Relaxed structures: HfZr3Ni2Ge2Si2

Biaxial strain was applied to HfZr3Ni2Ge2Si2 in the (010) plane. Positive strain is tensile. Indices refer to the conventional cell of the ordered crystal (Cm). The atoms and the rest of the lattice relaxed, so that the only stress is the imposed one.

HfZr3Ni2Ge2Si2 (Cm), -1.5% biaxial strain in the (010) plane, relaxed in r2SCAN (VASP):
{"group": "Cm", "cell": {"a": 9.682, "b": 3.955, "c": 9.452, "beta": 118.05}, "sites": [["Ge", "2a", 0.0239, 0.5, 0.3799], ["Ge", "2a", 0.4759, 0, 0.6218], ["Hf", "2a", 0.1864, 0, 0.6059], ["Ni", "2a", 0.2243, 0.5, 0.8557], ["Ni", "2a", 0.276, 0, 0.1421], ["Si", "2a", 0.1468, 0.5, 0.0643], ["Si", "2a", 0.353, 0, 0.9347], ["Zr", "2a", 0.0001, 0, 0.8285], ["Zr", "2a", 0.3139, 0.5, 0.3958], ["Zr", "2a", 0.4997, 0.5, 0.1714]]}

HfZr3Ni2Ge2Si2 (Cm), -1.5% biaxial strain in the (010) plane, relaxed in PBEsol (VASP):
{"group": "Cm", "cell": {"a": 9.632, "b": 3.935, "c": 9.383, "beta": 117.92}, "sites": [["Ge", "2a", 0.0248, 0.5, 0.3801], ["Ge", "2a", 0.4747, 0, 0.6212], ["Hf", "2a", 0.1861, 0, 0.606], ["Ni", "2a", 0.2235, 0.5, 0.8547], ["Ni", "2a", 0.2768, 0, 0.1433], ["Si", "2a", 0.1469, 0.5, 0.0642], ["Si", "2a", 0.3531, 0, 0.9351], ["Zr", "2a", 0.0002, 0, 0.1716], ["Zr", "2a", 0.3142, 0.5, 0.3955], ["Zr", "2a", 0.4997, 0.5, 0.8283]]}

HfZr3Ni2Ge2Si2 (Cm), -3% biaxial strain in the (010) plane, relaxed in r2SCAN (VASP):
{"group": "Cm", "cell": {"a": 9.535, "b": 4.01, "c": 9.309, "beta": 118.05}, "sites": [["Ge", "2a", 0.0239, 0.5, 0.3792], ["Ge", "2a", 0.4758, 0, 0.6225], ["Hf", "2a", 0.1844, 0, 0.604], ["Ni", "2a", 0.2265, 0.5, 0.8559], ["Ni", "2a", 0.2739, 0, 0.1421], ["Si", "2a", 0.1474, 0.5, 0.0647], ["Si", "2a", 0.3524, 0, 0.9342], ["Zr", "2a", 0.0011, 0, 0.8281], ["Zr", "2a", 0.3159, 0.5, 0.3975], ["Zr", "2a", 0.4988, 0.5, 0.1719]]}

HfZr3Ni2Ge2Si2 (Cm), -3% biaxial strain in the (010) plane, relaxed in PBEsol (VASP):
{"group": "Cm", "cell": {"a": 9.486, "b": 3.991, "c": 9.24, "beta": 117.92}, "sites": [["Ge", "2a", 0.0249, 0.5, 0.3794], ["Ge", "2a", 0.4745, 0, 0.622], ["Hf", "2a", 0.1839, 0, 0.604], ["Ni", "2a", 0.2258, 0.5, 0.8548], ["Ni", "2a", 0.2745, 0, 0.1434], ["Si", "2a", 0.1477, 0.5, 0.0647], ["Si", "2a", 0.3523, 0, 0.9345], ["Zr", "2a", 0.0009, 0, 0.828], ["Zr", "2a", 0.3163, 0.5, 0.3974], ["Zr", "2a", 0.4991, 0.5, 0.172]]}

HfZr3Ni2Ge2Si2 (Cm), -4.5% biaxial strain in the (010) plane, relaxed in r2SCAN (VASP):
{"group": "Cm", "cell": {"a": 9.388, "b": 4.065, "c": 9.165, "beta": 118.05}, "sites": [["Ge", "2a", 0.0237, 0.5, 0.3787], ["Ge", "2a", 0.4758, 0, 0.623], ["Hf", "2a", 0.1828, 0, 0.6019], ["Ni", "2a", 0.2285, 0.5, 0.8567], ["Ni", "2a", 0.2719, 0, 0.1415], ["Si", "2a", 0.1476, 0.5, 0.0653], ["Si", "2a", 0.3523, 0, 0.9336], ["Zr", "2a", 0.0019, 0, 0.8273], ["Zr", "2a", 0.3174, 0.5, 0.3994], ["Zr", "2a", 0.4981, 0.5, 0.1726]]}

HfZr3Ni2Ge2Si2 (Cm), -4.5% biaxial strain in the (010) plane, relaxed in PBEsol (VASP):
{"group": "Cm", "cell": {"a": 9.339, "b": 4.048, "c": 9.097, "beta": 117.92}, "sites": [["Ge", "2a", 0.0249, 0.5, 0.3787], ["Ge", "2a", 0.4746, 0, 0.6227], ["Hf", "2a", 0.1821, 0, 0.6018], ["Ni", "2a", 0.2281, 0.5, 0.8553], ["Ni", "2a", 0.2723, 0, 0.143], ["Si", "2a", 0.1479, 0.5, 0.0653], ["Si", "2a", 0.352, 0, 0.9338], ["Zr", "2a", 0.0019, 0, 0.8274], ["Zr", "2a", 0.318, 0.5, 0.3993], ["Zr", "2a", 0.4982, 0.5, 0.1726]]}

HfZr3Ni2Ge2Si2 (Cm), -4.5% biaxial strain in the (010) plane, other dimensions held, relaxed in r2SCAN (VASP):
{"group": "Cm", "cell": {"a": 9.388, "b": 3.901, "c": 9.165, "beta": 118.05}, "sites": [["Ge", "2a", 0.0244, 0.5, 0.3803], ["Ge", "2a", 0.4753, 0, 0.6213], ["Hf", "2a", 0.1853, 0, 0.6046], ["Ni", "2a", 0.225, 0.5, 0.8555], ["Ni", "2a", 0.2754, 0, 0.1427], ["Si", "2a", 0.1463, 0.5, 0.0639], ["Si", "2a", 0.3536, 0, 0.935], ["Zr", "2a", 0.0008, 0, 0.1731], ["Zr", "2a", 0.3148, 0.5, 0.3967], ["Zr", "2a", 0.4991, 0.5, 0.8269]]}

HfZr3Ni2Ge2Si2 (Cm), -4.5% biaxial strain in the (010) plane, other dimensions held, relaxed in PBEsol (VASP):
{"group": "Cm", "cell": {"a": 9.339, "b": 3.878, "c": 9.097, "beta": 117.92}, "sites": [["Ge", "2a", 0.0255, 0.5, 0.3806], ["Ge", "2a", 0.4741, 0, 0.6207], ["Hf", "2a", 0.185, 0, 0.6048], ["Ni", "2a", 0.2242, 0.5, 0.8545], ["Ni", "2a", 0.2761, 0, 0.1438], ["Si", "2a", 0.1464, 0.5, 0.0639], ["Si", "2a", 0.3536, 0, 0.9353], ["Zr", "2a", 0.0011, 0, 0.1732], ["Zr", "2a", 0.3151, 0.5, 0.3964], ["Zr", "2a", 0.4989, 0.5, 0.8268]]}
